Relaxed point defects in BaPtTeO6 (P312)

Each is one defect in a periodic cell, named by the atoms that it adds and removes. Nearby atoms may have rearranged, and its site needn't be the most stable one. Unless it was free, the lattice is the bulk crystal's, which may come from another functional.

O in place of one Ba atom (Ba7O49Pt8Te8, charge -1, atomic moments summing to 0.9 μB), loosely relaxed in r2SCAN:
72
Lattice="-5.2555 -9.1028 0 -10.511 0 0 0 0 -11.6626" pbc="T T T"
Ba -7.833 -4.58 -11.621
Ba -2.669 -4.6 -11.632
Ba -5.303 -0.023 -11.628
O -12.428 -9.061 -9.782
O -7.19 -9.078 -9.839
O -9.484 -7.457 -9.845
O -14.748 -7.435 -9.83
O -12.197 -6.286 -9.843
O -6.957 -6.255 -9.801
O -9.817 -4.525 -9.846
O -4.592 -4.498 -9.828
O -12.118 -2.924 -9.833
O -6.843 -2.881 -9.818
O -9.552 -1.728 -9.839
O -4.315 -1.736 -9.83
Te -13.162 -7.595 -8.762
Te -7.86 -7.625 -8.779
Pt -10.504 -6.087 -8.753
Te -10.489 -3.032 -8.787
Pt -2.609 -1.531 -8.755
Pt -5.25 -6.08 -8.74
Te -5.243 -3.034 -8.724
Pt -7.884 -1.523 -8.729
O -8.526 -9.074 -7.651
O -8.817 -6.331 -7.662
O -11.141 -4.503 -7.669
O -11.438 -1.751 -7.661
O -13.801 -9.056 -7.636
O -11.561 -7.413 -7.65
O -6.281 -7.428 -7.648
O -14.071 -6.275 -7.645
O -5.914 -4.493 -7.645
O -8.908 -2.888 -7.646
O -3.641 -2.905 -7.649
O -6.168 -1.73 -7.631
Ba -10.518 -9.066 -5.871
Ba -5.283 -9.092 -5.876
Ba -7.849 -4.592 -5.906
Ba -13.085 -4.548 -5.861
O -9.844 -4.538 -4.078
O -6.837 -2.874 -4.051
O -12.475 -9.052 -4.017
O -7.215 -9.038 -3.967
O -14.761 -7.437 -4.02
O -9.478 -7.425 -4.004
O -12.204 -6.319 -4.03
O -6.956 -6.262 -4.025
O -4.549 -4.477 -4.027
O -9.613 -1.696 -3.972
O -4.271 -1.723 -4.027
O -12.079 -2.852 -3.889
Te -10.422 -3.116 -2.964
Te -13.171 -7.597 -2.911
Te -7.867 -7.551 -2.89
Pt -10.527 -6.097 -2.931
Pt -5.26 -6.058 -2.94
Te -5.253 -3.036 -2.95
Pt -7.876 -1.505 -2.938
Pt -2.666 -1.464 -2.865
O -8.637 -9.01 -1.852
O -14.06 -6.223 -1.886
O -5.93 -4.48 -1.856
O -8.863 -2.937 -1.877
O -6.175 -1.693 -1.888
O -13.81 -9.06 -1.846
O -11.544 -7.418 -1.828
O -6.278 -7.392 -1.83
O -8.838 -6.238 -1.839
O -11.166 -4.474 -1.828
O -3.683 -2.848 -1.811
O -1.01 -1.683 -1.672
O -0.465 -0.794 -0.847

O in place of one Ba atom (Ba7O49Pt8Te8, charge -3, atomic moments summing to 0.9 μB), loosely relaxed in r2SCAN:
72
Lattice="-5.2555 -9.1028 0 -10.511 0 0 0 0 -11.6626" pbc="T T T"
O -9.789 -4.529 -9.864
O -6.87 -2.863 -9.851
O -9.577 -1.708 -9.864
O -12.431 -9.015 -9.796
O -9.466 -7.498 -9.811
O -14.737 -7.394 -9.813
O -12.172 -6.26 -9.832
O -6.958 -6.285 -9.763
O -4.636 -4.507 -9.818
O -12.146 -2.966 -9.816
O -4.336 -1.751 -9.814
O -1.929 -0.008 -9.775
Pt -10.47 -6.093 -8.751
Te -10.488 -3.036 -8.82
Pt -7.901 -1.49 -8.763
Te -7.845 -7.653 -8.725
Te -13.153 -7.554 -8.741
Pt -5.257 -6.077 -8.699
Te -5.294 -3.047 -8.716
Pt -2.632 -1.567 -8.728
O -11.1 -4.505 -7.677
O -8.903 -2.869 -7.693
O -11.447 -1.788 -7.658
O -6.195 -1.699 -7.66
O -13.811 -9.031 -7.649
O -6.253 -7.468 -7.611
O -11.535 -7.412 -7.645
O -8.798 -6.341 -7.631
O -14.045 -6.22 -7.63
O -6.006 -4.489 -7.638
O -3.689 -2.94 -7.639
O -3.275 -0.007 -7.612
Ba -8.05 -4.494 -5.776
Ba -12.955 -4.416 -5.753
Ba -10.505 -0.138 -5.779
Ba -5.241 -0.01 -5.811
O -12.543 -9.038 -4.179
O -6.619 -2.918 -4.203
O -9.356 -1.955 -4.246
O -4.134 -1.823 -4.196
O -9.439 -7.353 -4.12
O -4.344 -7.502 -3.991
O -12.322 -6.348 -4.024
O -6.958 -6.135 -3.999
O -4.403 -4.56 -4.005
O -10.036 -4.53 -4.006
O -1.56 -2.69 -3.962
O -7.135 -8.912 -3.921
Pt -7.734 -1.623 -3.115
Te -5.083 -3.033 -3.032
Te -13.227 -7.705 -2.946
Te -7.916 -7.452 -2.918
Pt -10.633 -6.116 -2.942
Pt -5.249 -6.052 -2.915
Te -10.398 -3.013 -2.806
Pt -2.584 -1.356 -2.833
O -8.429 -3.201 -2.128
O -6.018 -1.669 -2.028
O -8.566 -0.159 -1.984
O -8.696 -8.887 -1.885
O -11.602 -7.561 -1.885
O -8.94 -6.193 -1.863
O -6.392 -7.225 -1.767
O -14.089 -6.37 -1.833
O -11.271 -4.645 -1.787
O -5.766 -4.423 -1.845
O -3.578 -2.812 -1.842
O -1.444 -1.443 -1.082
O -0.927 -0.433 -0.489
Ba -7.76 -4.645 -0.058
Ba -2.702 -4.608 -0.039
Ba -5.287 -0.052 -0.023

O in place of one Ba atom (Ba7O49Pt8Te8, charge -5, atomic moments summing to 0.9 μB), loosely relaxed in r2SCAN:
72
Lattice="-5.2555 -9.1028 0 -10.511 0 0 0 0 -11.6626" pbc="T T T"
O -10.566 -3.506 -11.304
O -4.207 -7.277 -9.871
O -4.689 -4.383 -9.852
O -9.57 -1.51 -9.866
O -7.185 -9.097 -9.751
O -12.416 -8.922 -9.796
O -12.107 -6.175 -9.834
O -6.979 -6.249 -9.793
O -6.936 -2.764 -9.828
O -9.463 -7.518 -9.734
O -1.869 -2.955 -9.716
O -4.422 -1.617 -9.744
O -9.462 -4.634 -9.604
Te -10.51 -3.013 -9.047
Te -13.151 -7.45 -8.777
Pt -5.266 -5.985 -8.754
Te -7.815 -7.618 -8.708
Pt -10.434 -6.071 -8.677
Te -5.357 -2.958 -8.707
Pt -2.678 -1.516 -8.667
Pt -7.95 -1.378 -8.741
O -13.865 -8.896 -7.671
O -3.544 -6.093 -7.696
O -11.112 -4.442 -7.746
O -6.051 -4.443 -7.668
O -8.994 -2.733 -7.724
O -11.454 -1.781 -7.739
O -6.192 -7.4 -7.648
O -11.606 -7.343 -7.611
O -8.772 -6.348 -7.558
O -3.764 -2.875 -7.612
O -6.26 -1.655 -7.603
O -8.452 -9.018 -7.521
Ba -10.488 -9.005 -5.823
Ba -12.996 -4.359 -5.821
Ba -8.111 -4.411 -5.84
Ba -10.56 -0.182 -5.847
O -4.491 -1.944 -4.498
O -12.53 -9.084 -4.159
O -12.267 -6.373 -4.178
O -1.557 -2.607 -4.195
O -9.389 -7.33 -4.122
O -4.472 -4.561 -4.067
O -9.504 -1.758 -4.078
O -7.084 -8.793 -4.011
O -4.319 -7.47 -4.04
O -6.955 -6.059 -3.975
O -10.009 -4.415 -4.049
O -6.886 -3.03 -4.035
Pt -10.599 -6.056 -3.07
Te -5.154 -2.993 -3.119
Te -13.195 -7.659 -3.008
Pt -7.846 -1.579 -3.019
Pt -2.488 -1.277 -2.97
Te -7.866 -7.417 -2.912
Pt -5.227 -6.021 -2.926
Te -10.633 -2.918 -2.78
O -11.456 -4.627 -2.059
O -11.538 -7.515 -1.995
O -8.735 -2.999 -1.957
O -3.582 -2.735 -2.022
O -6.071 -1.658 -2.02
O -8.567 -8.877 -1.871
O -14.014 -6.291 -1.912
O -8.945 -6.139 -1.897
O -5.764 -4.399 -1.862
O -8.547 -0.023 -1.935
O -6.345 -7.227 -1.757
O -11.215 -2.569 -0.53
Ba -10.508 -9.089 -0.083
Ba -7.889 -4.49 -0.065
Ba -2.647 -4.417 -0.108

O in place of one Ba atom (Ba7O49Pt8Te8, charge +1, atomic moments summing to 2.7 μB), loosely relaxed in r2SCAN:
72
Lattice="-5.2555 -9.1028 0 -10.511 0 0 0 0 -11.6626" pbc="T T T"
O -4.28 -7.216 -11.187
O -7.287 -9.083 -9.864
O -4.428 -7.529 -9.891
O -9.883 -4.539 -9.865
O -12.409 -9.085 -9.771
O -9.547 -7.452 -9.823
O -12.262 -6.328 -9.821
O -7.034 -6.238 -9.785
O -4.629 -4.543 -9.828
O -12.148 -2.909 -9.831
O -6.87 -2.932 -9.792
O -4.33 -1.76 -9.835
O -9.554 -1.727 -9.845
Te -7.938 -7.618 -8.759
Pt -5.333 -6.105 -8.758
Te -10.516 -3.033 -8.801
Pt -2.628 -1.521 -8.769
Te -13.037 -7.655 -8.669
Pt -10.53 -6.064 -8.737
Te -5.248 -3.061 -8.731
Pt -7.894 -1.562 -8.739
O -13.849 -9.091 -7.679
O -8.569 -9.084 -7.655
O -6.335 -7.46 -7.668
O -14.11 -6.38 -7.719
O -8.86 -6.296 -7.657
O -11.176 -4.479 -7.671
O -8.93 -2.902 -7.671
O -3.637 -2.894 -7.664
O -11.476 -1.726 -7.694
O -11.515 -7.42 -7.567
O -5.868 -4.553 -7.621
O -6.194 -1.777 -7.631
Ba -13.146 -4.607 -5.852
Ba -0.041 -0.018 -5.851
Ba -7.902 -4.583 -5.843
Ba -5.227 -0.063 -5.803
O -12.496 -9.085 -4.032
O -14.739 -7.439 -4.038
O -9.459 -7.447 -4.013
O -12.169 -6.336 -4.042
O -6.935 -6.345 -4.036
O -9.853 -4.522 -4.013
O -4.62 -4.53 -4.04
O -12.115 -2.906 -4.011
O -6.865 -2.878 -4.03
O -4.304 -1.772 -4.009
O -9.585 -1.735 -3.995
O -1.982 -0.014 -3.995
Pt -5.254 -6.119 -2.95
Te -13.129 -7.615 -2.925
Te -7.877 -7.611 -2.895
Pt -10.504 -6.102 -2.931
Te -10.521 -3.072 -2.907
Te -5.271 -3.069 -2.941
Pt -7.913 -1.53 -2.928
Pt -2.618 -1.547 -2.912
O -8.573 -9.085 -1.858
O -6.236 -7.447 -1.857
O -14.043 -6.242 -1.923
O -5.924 -4.546 -1.867
O -8.904 -2.91 -1.863
O -6.213 -1.765 -1.852
O -13.781 -9.096 -1.838
O -11.524 -7.457 -1.844
O -8.816 -6.297 -1.825
O -11.17 -4.543 -1.827
O -3.671 -2.902 -1.844
O -11.506 -1.772 -1.82
Ba -2.638 -4.553 -0.012
Ba -7.879 -4.542 -0.01
Ba -5.25 -0.042 -0.018

O in place of one Te atom (Ba8O49Pt8Te7, charge +2, atomic moments summing to 3.5 μB), loosely relaxed in r2SCAN:
72
Lattice="-5.2555 -9.1028 0 -10.511 0 0 0 0 -11.6626" pbc="T T T"
O -11.857 -6.2 -10.362
O -9.392 -7.541 -9.977
O -4.775 -4.49 -9.953
O -11.937 -2.857 -9.913
O -6.78 -2.573 -9.864
O -4.194 -1.686 -9.873
O -7.099 -6.232 -9.757
O -9.724 -4.588 -9.821
O -7.042 -9.047 -9.703
O -9.418 -1.651 -9.689
O -4.378 -7.464 -9.567
O -11.931 -8.832 -9.23
Pt -10.553 -6.212 -9.02
Pt -5.438 -5.963 -8.753
Te -10.405 -3.096 -8.758
Te -5.208 -2.961 -8.818
Pt -2.512 -1.581 -8.759
Te -7.93 -7.659 -8.699
O -13.825 -7.303 -8.673
Pt -7.775 -1.423 -8.493
O -11.46 -7.977 -8.273
O -3.638 -6.191 -7.882
O -11.179 -4.659 -7.828
O -6.035 -4.385 -7.762
O -3.563 -3.028 -7.811
O -9.048 -6.487 -7.653
O -8.769 -2.95 -7.694
O -6.395 -7.264 -7.556
O -11.367 -1.872 -7.611
O -3.273 -0.073 -7.647
O -6.04 -1.753 -7.541
O -8.421 -0.321 -7.135
Ba -5.404 -9.091 -5.759
Ba -10.535 -8.982 -5.759
Ba -7.92 -4.692 -5.807
Ba -13.055 -4.48 -5.787
O -12.192 -6.315 -4.064
O -4.607 -4.515 -4.065
O -4.386 -1.697 -4.059
O -12.476 -9.078 -3.992
O -7.267 -8.997 -3.957
O -14.739 -7.465 -3.998
O -9.459 -7.362 -3.997
O -6.929 -6.286 -3.983
O -9.918 -4.44 -4.043
O -6.944 -2.913 -4.034
O -1.663 -2.795 -4.033
O -9.649 -1.668 -3.975
Te -5.311 -3.046 -2.999
Te -13.131 -7.593 -2.925
Te -7.897 -7.533 -2.854
Pt -5.234 -6.08 -2.923
Pt -10.531 -6.028 -2.936
Te -10.583 -2.996 -2.925
Pt -7.934 -1.526 -2.919
Pt -2.712 -1.467 -2.926
O -11.517 -7.421 -1.862
O -11.269 -4.472 -1.88
O -5.907 -4.506 -1.867
O -3.73 -2.852 -1.895
O -6.24 -1.775 -1.862
O -13.773 -9.046 -1.792
O -8.606 -9.005 -1.794
O -6.279 -7.403 -1.78
O -14.041 -6.262 -1.848
O -8.834 -6.187 -1.821
O -9.001 -2.846 -1.806
O -1.041 -1.718 -1.817
Ba -2.717 -4.414 -0.094
Ba -10.532 -0.11 -0.064
Ba -5.37 -0.043 -0.093
Ba -7.785 -4.45 -0.043

O in place of one Te atom (Ba8O49Pt8Te7, charge -2, atomic moments summing to 1.7 μB), loosely relaxed in r2SCAN:
72
Lattice="-5.2555 -9.1028 0 -10.511 0 0 0 0 -11.6626" pbc="T T T"
Ba -15.575 -9.021 -11.594
Ba -10.511 -9.047 -11.615
Ba -7.957 -4.599 -11.637
Ba -2.643 -4.57 -11.571
O -7.43 -0.395 -10.471
O -11.994 -6.077 -9.971
O -9.643 -1.855 -9.993
O -7.201 -9.051 -9.852
O -6.887 -6.348 -9.873
O -6.793 -3.029 -9.913
O -4.28 -1.798 -9.899
O -9.51 -7.425 -9.847
O -9.813 -4.485 -9.797
O -12.138 -2.9 -9.804
O -4.484 -4.582 -9.615
O -4.374 -7.528 -9.475
Pt -7.907 -1.569 -9.027
O -13.705 -7.915 -8.772
Te -7.909 -7.571 -8.775
Pt -2.628 -1.506 -8.758
Pt -10.573 -6.09 -8.737
Te -10.521 -3.043 -8.744
Te -5.251 -3.03 -8.749
Pt -5.311 -6.065 -8.496
O -8.734 -0.026 -8.071
O -6.223 -1.594 -7.887
O -8.589 -9.045 -7.713
O -8.783 -6.236 -7.709
O -11.436 -1.675 -7.68
O -11.181 -4.485 -7.644
O -6.012 -4.376 -7.588
O -8.948 -2.772 -7.649
O -3.697 -2.791 -7.602
O -6.426 -7.433 -7.546
O -11.269 -7.293 -7.464
O -4.056 -6.263 -7.052
Ba -15.593 -8.958 -5.927
Ba -13.094 -4.608 -5.899
Ba -7.97 -4.566 -5.875
Ba -5.274 -0.009 -5.936
O -12.481 -9.019 -4.06
O -7.148 -9.033 -4.025
O -14.736 -7.408 -3.967
O -9.461 -7.411 -4.035
O -12.203 -6.234 -3.973
O -6.921 -6.234 -3.994
O -9.83 -4.488 -3.993
O -4.531 -4.491 -3.965
O -12.096 -2.893 -3.981
O -6.813 -2.88 -4.041
O -9.559 -1.724 -4.041
O -4.272 -1.712 -4.019
Pt -7.854 -1.51 -2.967
Te -13.12 -7.572 -2.918
Te -7.854 -7.581 -2.942
Pt -10.49 -6.058 -2.918
Pt -5.238 -6.043 -2.884
Te -10.491 -3.013 -2.911
Te -5.216 -3.01 -2.923
Pt -2.588 -1.497 -2.925
O -13.791 -9.058 -1.881
O -8.543 -9.033 -1.867
O -11.507 -7.445 -1.854
O -8.794 -6.274 -1.851
O -8.857 -2.874 -1.863
O -6.158 -1.674 -1.882
O -6.271 -7.42 -1.818
O -14.063 -6.299 -1.78
O -11.138 -4.485 -1.803
O -5.911 -4.459 -1.811
O -3.62 -2.842 -1.824
O -11.393 -1.675 -1.827

O in place of one Te atom (Ba8O49Pt8Te7, charge -4), loosely relaxed in r2SCAN:
72
Lattice="-5.2555 -9.1028 0 -10.511 0 0 0 0 -11.6626" pbc="T T T"
Ba -13.144 -4.601 -11.601
Ba -7.809 -4.643 -11.618
Ba -10.535 -0.127 -11.549
Ba -10.996 -8.796 -11.291
O -11.694 -6.188 -10.51
O -4.608 -7.38 -10.267
O -11.995 -2.649 -10.019
O -9.374 -7.316 -9.902
O -4.546 -4.57 -9.882
O -9.732 -4.275 -9.944
O -4.352 -1.768 -9.858
O -7.267 -8.952 -9.841
O -6.99 -6.163 -9.693
O -6.813 -3.007 -9.713
O -9.416 -1.535 -9.541
O -6.72 -0.284 -9.135
Pt -10.522 -5.937 -8.975
Pt -5.149 -6.198 -8.835
Te -10.499 -2.937 -8.778
Pt -2.638 -1.46 -8.826
Te -7.901 -7.526 -8.684
Te -5.179 -3.153 -8.729
O -12.858 -7.503 -8.328
Pt -7.765 -1.679 -8.332
O -11.412 -4.428 -7.969
O -11.655 -7.095 -7.794
O -14.012 -6.334 -7.765
O -3.503 -2.924 -7.777
O -8.634 -9.051 -7.687
O -6.241 -7.495 -7.678
O -0.976 -1.656 -7.697
O -8.885 -6.321 -7.544
O -5.596 -4.629 -7.538
O -9.11 -3.064 -7.488
O -6.078 -2.138 -7.342
O -8.188 -0.578 -6.771
Ba -10.94 -9.007 -6.141
Ba -2.716 -4.628 -5.996
Ba -10.391 -0.002 -5.957
Ba -7.686 -4.507 -5.944
O -9.523 -7.465 -4.059
O -12.229 -6.301 -4.094
O -9.827 -4.485 -4.065
O -4.681 -4.466 -4.07
O -12.148 -2.89 -4.084
O -7.208 -9.058 -4.029
O -14.781 -7.427 -4.025
O -6.997 -6.282 -4.034
O -6.949 -2.869 -3.957
O -9.617 -1.684 -3.969
O -4.411 -1.674 -4.047
O -12.495 -9.051 -3.946
Te -7.929 -7.617 -2.953
Pt -10.529 -6.069 -2.998
Pt -5.307 -6.052 -2.956
Te -10.555 -3.04 -2.967
Pt -2.68 -1.519 -2.98
Te -13.174 -7.56 -2.934
Te -5.303 -2.989 -2.935
Pt -7.935 -1.498 -2.864
O -8.616 -9.067 -1.863
O -11.565 -7.397 -1.888
O -6.32 -7.426 -1.853
O -8.847 -6.253 -1.899
O -3.577 -6.194 -1.916
O -11.243 -4.512 -1.926
O -5.963 -4.482 -1.869
O -3.673 -2.911 -1.91
O -11.513 -1.746 -1.886
O -13.835 -8.995 -1.789
O -8.974 -2.892 -1.811
O -6.225 -1.705 -1.789

O in place of one Te atom (Ba8O49Pt8Te7, charge -6, atomic moments summing to 1.7 μB), loosely relaxed in r2SCAN:
72
Lattice="-5.2555 -9.1028 0 -10.511 0 0 0 0 -11.6626" pbc="T T T"
Ba -10.803 -8.744 -11.565
Ba -13.234 -4.962 -11.56
Ba -15.403 -9.038 -11.5
O -4.509 -6.882 -10.473
O -11.628 -6.404 -10.425
O -7.501 -0.339 -10.105
O -9.789 -4.511 -9.897
O -4.645 -4.238 -9.929
O -9.28 -7.614 -9.829
O -7.046 -6.207 -9.805
O -12.2 -3.005 -9.788
O -6.885 -2.896 -9.812
O -9.738 -1.806 -9.741
O -4.345 -1.535 -9.736
O -1.755 0 -9.717
Pt -5.233 -5.884 -8.953
Pt -10.431 -6.258 -8.906
Te -7.746 -7.609 -8.698
Te -10.555 -3.221 -8.732
Te -5.32 -2.888 -8.716
Pt -2.596 -1.551 -8.684
Pt -8.023 -1.539 -8.719
O -3.47 -5.716 -8.102
O -11.214 -7.671 -7.923
O -6.084 -7.333 -7.753
O -11.26 -4.752 -7.791
O -5.873 -4.368 -7.597
O -9.005 -3.091 -7.597
O -3.71 -2.815 -7.607
O -6.277 -1.613 -7.639
O -8.314 -9.073 -7.514
O -8.747 -6.432 -7.543
O -11.504 -1.994 -7.54
O -8.802 -0.376 -7.465
O -13.73 -6.72 -7.201
Ba -10.548 -8.775 -5.866
Ba -0.136 -0.029 -5.908
Ba -7.836 -4.641 -5.816
Ba -13.033 -4.533 -5.82
O -12.39 -6.792 -4.705
O -4.651 -4.563 -4.087
O -12.033 -2.737 -4.111
O -4.392 -1.795 -4.05
O -7.361 -9.021 -3.983
O -14.856 -7.616 -4.038
O -7.11 -0.163 -4.015
O -9.431 -7.277 -3.861
O -9.728 -4.239 -3.935
O -6.916 -3.016 -3.884
O -9.539 -1.547 -3.9
O -7.03 -6.272 -3.823
Te -13.059 -7.624 -3.194
Pt -5.236 -6.18 -2.965
Pt -2.696 -1.528 -2.959
Pt -10.507 -5.808 -2.926
Te -5.243 -3.125 -2.91
Te -10.53 -2.856 -2.868
Pt -7.839 -1.547 -2.829
Te -7.926 -7.617 -2.701
O -13.931 -6.231 -2.155
O -11.557 -7.314 -2.048
O -13.662 -8.984 -1.877
O -6.097 -7.652 -1.911
O -11.315 -4.279 -1.871
O -3.601 -3.019 -1.914
O -1.003 -1.535 -1.863
O -5.846 -4.609 -1.816
O -6.133 -1.827 -1.759
O -3.439 -0.095 -1.82
O -9.003 -2.741 -1.653
O -8.507 -6.674 -1.231
Ba -7.865 -4.532 -0.009

O in place of one Te atom (Ba8O49Pt8Te7, charge +1, atomic moments summing to 2.6 μB), loosely relaxed in r2SCAN:
72
Lattice="-5.2555 -9.1028 0 -10.511 0 0 0 0 -11.6626" pbc="T T T"
O -11.852 -6.208 -10.392
O -9.398 -7.536 -9.984
O -4.752 -4.505 -9.926
O -11.946 -2.855 -9.905
O -6.77 -2.576 -9.879
O -4.189 -1.705 -9.874
O -9.729 -4.566 -9.83
O -7.075 -9.05 -9.719
O -7.115 -6.237 -9.742
O -9.449 -1.61 -9.684
O -4.409 -7.468 -9.578
O -11.974 -8.847 -9.275
Pt -10.575 -6.209 -9.023
Te -10.396 -3.079 -8.762
Te -5.21 -2.971 -8.807
Pt -2.516 -1.581 -8.754
Te -7.948 -7.656 -8.693
Pt -5.434 -5.983 -8.73
O -13.843 -7.374 -8.636
Pt -7.749 -1.392 -8.515
O -11.475 -7.978 -8.288
O -3.658 -6.22 -7.84
O -11.189 -4.667 -7.83
O -3.561 -3.018 -7.793
O -6.025 -4.379 -7.735
O -8.766 -2.934 -7.699
O -9.08 -6.51 -7.635
O -11.38 -1.878 -7.599
O -3.285 -0.078 -7.649
O -6.418 -7.286 -7.541
O -6.023 -1.737 -7.545
O -8.391 -0.229 -7.171
Ba -5.347 -9.082 -5.805
Ba -10.598 -8.944 -5.814
Ba -7.915 -4.696 -5.828
Ba -13.064 -4.498 -5.82
O -12.193 -6.315 -4.059
O -4.6 -4.508 -4.062
O -4.379 -1.681 -4.056
O -12.475 -9.078 -3.972
O -7.236 -9.004 -3.968
O -14.738 -7.463 -3.989
O -9.459 -7.371 -4.012
O -6.926 -6.274 -3.984
O -9.902 -4.448 -4.045
O -6.938 -2.907 -4.026
O -1.656 -2.814 -4.033
O -9.638 -1.673 -3.974
Te -5.298 -3.033 -2.991
Te -13.129 -7.594 -2.914
Te -7.891 -7.545 -2.877
Pt -5.232 -6.071 -2.921
Pt -10.522 -6.033 -2.942
Te -10.574 -3.003 -2.926
Pt -7.93 -1.53 -2.907
Pt -2.694 -1.468 -2.935
O -11.511 -7.416 -1.858
O -11.261 -4.481 -1.88
O -5.905 -4.497 -1.867
O -3.711 -2.849 -1.896
O -6.234 -1.768 -1.851
O -13.776 -9.047 -1.78
O -8.603 -9.011 -1.809
O -6.277 -7.396 -1.786
O -14.042 -6.257 -1.842
O -8.828 -6.195 -1.835
O -8.986 -2.867 -1.809
O -1.022 -1.715 -1.821
Ba -2.72 -4.409 -0.072
Ba -5.382 -0.045 -0.059
Ba -7.775 -4.475 -0.031
Ba -10.535 -0.09 -0.027

O in place of one Te atom (Ba8O49Pt8Te7, charge -1, atomic moments summing to 2.6 μB), loosely relaxed in r2SCAN:
72
Lattice="-5.2555 -9.1028 0 -10.511 0 0 0 0 -11.6626" pbc="T T T"
Ba -15.602 -8.997 -11.606
Ba -10.523 -9.01 -11.641
Ba -13.127 -4.622 -11.592
Ba -7.924 -4.624 -11.645
O -7.492 -0.321 -10.419
O -11.921 -6.23 -10.028
O -6.831 -2.931 -9.953
O -9.702 -1.864 -9.996
O -6.836 -6.37 -9.862
O -4.292 -1.699 -9.86
O -7.12 -9.081 -9.771
O -9.422 -7.48 -9.837
O -9.831 -4.523 -9.841
O -12.191 -2.947 -9.775
O -4.54 -4.492 -9.701
O -14.804 -7.452 -9.508
Pt -7.976 -1.53 -9.022
Pt -10.528 -6.148 -8.774
Te -10.543 -3.102 -8.765
Te -5.295 -2.958 -8.779
O -13.743 -7.897 -8.674
Te -7.842 -7.591 -8.731
Pt -2.631 -1.521 -8.713
Pt -5.288 -5.999 -8.563
O -8.874 -0.026 -8.053
O -6.293 -1.553 -7.885
O -8.751 -6.233 -7.723
O -11.18 -4.57 -7.675
O -6.062 -4.346 -7.667
O -8.945 -2.816 -7.705
O -8.5 -9.042 -7.629
O -3.766 -2.775 -7.587
O -11.455 -1.786 -7.633
O -11.191 -7.374 -7.521
O -6.331 -7.37 -7.528
O -3.902 -6.019 -7.275
Ba -15.719 -9.088 -5.855
Ba -7.963 -4.558 -5.853
Ba -5.248 -0.062 -5.895
Ba -13.029 -4.451 -5.821
O -12.474 -9.035 -4.059
O -7.181 -9.035 -4.009
O -14.759 -7.434 -3.993
O -9.487 -7.415 -4.031
O -12.224 -6.239 -4.001
O -6.945 -6.245 -3.994
O -9.84 -4.478 -3.99
O -4.534 -4.508 -3.976
O -12.067 -2.851 -3.967
O -6.796 -2.885 -4.03
O -9.537 -1.731 -4.018
O -4.252 -1.737 -4.005
Pt -7.833 -1.517 -2.951
Te -13.137 -7.582 -2.943
Te -7.886 -7.578 -2.931
Pt -10.518 -6.052 -2.928
Pt -5.253 -6.061 -2.898
Te -10.473 -3.009 -2.883
Te -5.204 -3.03 -2.909
Pt -2.585 -1.496 -2.895
O -13.784 -9.064 -1.875
O -11.533 -7.434 -1.867
O -6.138 -1.69 -1.864
O -8.559 -9.034 -1.848
O -6.296 -7.416 -1.817
O -14.079 -6.312 -1.804
O -8.83 -6.271 -1.848
O -11.151 -4.481 -1.806
O -5.903 -4.481 -1.809
O -8.838 -2.88 -1.84
O -3.603 -2.871 -1.813
O -11.382 -1.668 -1.806

O in place of one Te atom (Ba8O49Pt8Te7, charge -3, atomic moments summing to 0.9 μB), loosely relaxed in r2SCAN:
72
Lattice="-5.2555 -9.1028 0 -10.511 0 0 0 0 -11.6626" pbc="T T T"
Ba -13.191 -4.669 -11.575
Ba -7.814 -4.655 -11.593
Ba -10.709 -8.814 -11.49
Ba -10.453 -0.078 -11.538
O -11.614 -6.17 -10.534
O -4.718 -7.276 -10.239
O -11.994 -2.748 -9.94
O -7.215 -8.956 -9.791
O -9.36 -7.355 -9.846
O -4.593 -4.534 -9.834
O -9.66 -4.36 -9.793
O -4.326 -1.756 -9.843
O -6.986 -0.381 -9.696
O -6.86 -3.065 -9.623
O -9.474 -1.612 -9.607
O -7.041 -6.094 -9.541
Pt -10.54 -5.999 -8.924
Pt -5.198 -6.129 -8.763
Pt -2.603 -1.485 -8.798
Te -5.181 -3.099 -8.69
Te -10.481 -2.991 -8.716
Te -7.899 -7.557 -8.62
O -13.048 -7.317 -8.527
Pt -7.785 -1.565 -8.492
O -11.785 -7.266 -7.944
O -13.931 -6.3 -7.814
O -11.344 -4.484 -7.844
O -3.502 -2.913 -7.746
O -11.47 -1.7 -7.654
O -8.603 -9.102 -7.649
O -6.24 -7.463 -7.599
O -9.029 -2.945 -7.456
O -6.046 -1.852 -7.495
O -8.961 -6.449 -7.436
O -5.58 -4.515 -7.426
O -8.257 -0.342 -7.114
Ba -10.796 -8.864 -6.044
Ba -7.756 -4.594 -5.921
Ba -2.728 -4.568 -5.927
Ba -10.432 -0.051 -5.905
O -12.211 -6.33 -4.126
O -12.141 -2.889 -4.062
O -12.523 -9.083 -4.013
O -7.21 -9.054 -4.012
O -9.503 -7.461 -4.046
O -14.789 -7.424 -4.049
O -6.999 -6.276 -3.997
O -9.831 -4.494 -4.043
O -4.66 -4.485 -4.045
O -6.931 -2.904 -3.969
O -9.609 -1.723 -3.981
O -4.39 -1.691 -4.045
Te -13.178 -7.586 -2.972
Pt -10.534 -6.079 -2.991
Pt -2.668 -1.525 -2.962
Te -7.918 -7.616 -2.926
Pt -5.297 -6.061 -2.941
Te -10.552 -3.052 -2.938
Te -5.292 -3.006 -2.929
Pt -7.926 -1.525 -2.889
O -8.613 -9.074 -1.851
O -11.567 -7.44 -1.931
O -8.867 -6.279 -1.862
O -14.067 -6.224 -1.93
O -11.254 -4.529 -1.912
O -3.666 -2.912 -1.891
O -11.495 -1.741 -1.867
O -13.844 -9.018 -1.844
O -6.313 -7.431 -1.833
O -5.946 -4.492 -1.844
O -8.957 -2.904 -1.807
O -6.215 -1.705 -1.812
